Relaxed surfaces of Y4TeS2 (R-3m)

Miller indices refer to the conventional cell with roughly a = 4.0 Å, c = 39.2 Å. A slab's termination, or an adsorbate's site, needn't be the most stable one. Unless it was free, the lattice is the bulk crystal's, which may come from another functional.

A (0001) slab (2 S, 1 Te and 4 Y atoms), relaxed in r2SCAN+rVV10:
7
Lattice="3.9402 0 0 -1.9701 3.4123 0 0 0 25.4834" pbc="T T F"
Y 0 0 7.675
S 1.97 1.137 9.182
Y 0 2.275 10.649
Te 0 0 12.742
Y 1.97 1.137 14.834
S 0 2.275 16.301
Y 0 0 17.808

A (01-18) slab (8 S, 4 Te and 16 Y atoms), relaxed in r2SCAN+rVV10:
28
Lattice="3.9402 0 0 0 15.9896 0 0 0 24.2246" pbc="T T F"
Te 1.97 6.299 7.409
S 1.97 2.021 7.635
Y 0 3.892 7.803
S 1.97 10.484 7.909
Y 0 8.622 8.112
Y 0 0.13 8.171
Y 0 12.317 8.472
Y 1.97 1.98 10.454
Y 1.97 6.682 10.645
Te 0 4.331 10.701
Y 1.97 14.26 10.741
S 0 8.526 10.754
Y 1.97 10.453 10.775
S 0 0.186 10.865
S 1.97 6.548 13.359
Y 0 12.27 13.45
Te 1.97 2.403 13.523
Y 0 8.464 13.484
S 1.97 14.197 13.47
Y 0 0.052 13.58
Y 0 4.754 13.77
Y 1.97 10.407 15.753
Y 1.97 6.604 16.054
Y 1.97 14.102 16.112
S 0 12.24 16.316
Y 1.97 2.842 16.422
S 0 4.714 16.59
Te 0 0.435 16.816

A (01-15) slab (8 S, 4 Te and 16 Y atoms), relaxed in r2SCAN+rVV10:
28
Lattice="3.9402 0 0 1.9701 14.3252 0 0 0 26.9166" pbc="T T F"
S 1.97 2.773 8.05
Y 3.94 4.622 8.344
Te 3.94 13.016 8.322
Y 3.94 1.025 8.672
Y 1.97 10.789 9.135
S 3.94 8.957 9.285
Y 1.97 7.152 9.968
Y 1.97 3.292 10.875
S 3.94 1.428 11.293
Y 3.94 13.944 11.517
Te 1.97 11.643 11.936
Y 3.94 9.275 12.066
S 1.97 7.525 12.681
Y 3.94 5.651 12.953
Y 3.94 1.901 13.963
S 1.97 0.027 14.236
Y 1.97 12.602 14.85
Te 3.94 10.233 14.981
Y 1.97 7.932 15.399
S 3.94 6.123 15.624
Y 1.97 4.26 16.041
Y 1.97 0.4 16.949
S 1.97 12.92 17.632
Y 3.94 11.088 17.781
Y 3.94 6.526 18.244
Y 3.94 2.929 18.573
Te 1.97 8.861 18.594
S 1.97 4.778 18.867

A (0 1 -1 11) slab (10 S, 5 Te and 20 Y atoms), relaxed in r2SCAN+rVV10:
35
Lattice="3.9402 0 0 1.9701 18.1497 0 0 0 27.264" pbc="T T F"
S 3.94 8.706 7.727
Y 1.97 6.786 7.906
Y 1.97 10.51 8.183
Te 3.94 12.915 8.218
Y 1.97 15.062 9.283
S 3.94 16.924 9.354
Y 3.94 0.498 10.183
Y 3.94 4.308 10.314
S 1.97 6.18 10.489
Y 3.94 8.078 10.505
Te 1.97 10.402 11.093
Y 3.94 12.74 11.497
S 1.97 14.551 11.867
Y 3.94 16.458 12.184
Y 1.97 2.044 12.732
S 3.94 3.93 13.043
Y 1.97 5.76 13.124
Te 3.94 8.071 13.632
Y 1.97 10.382 14.14
S 3.94 12.212 14.221
Y 1.97 14.098 14.532
Y 1.97 17.834 15.08
S 1.97 1.591 15.397
Y 3.94 3.402 15.767
Te 1.97 5.741 16.171
Y 3.94 8.064 16.759
S 1.97 9.962 16.775
Y 3.94 11.834 16.95
Y 3.94 15.644 17.081
S 1.97 17.368 17.91
Y 1.97 1.081 17.981
Te 3.94 3.227 19.046
Y 1.97 5.632 19.081
Y 1.97 9.357 19.358
S 3.94 7.437 19.537
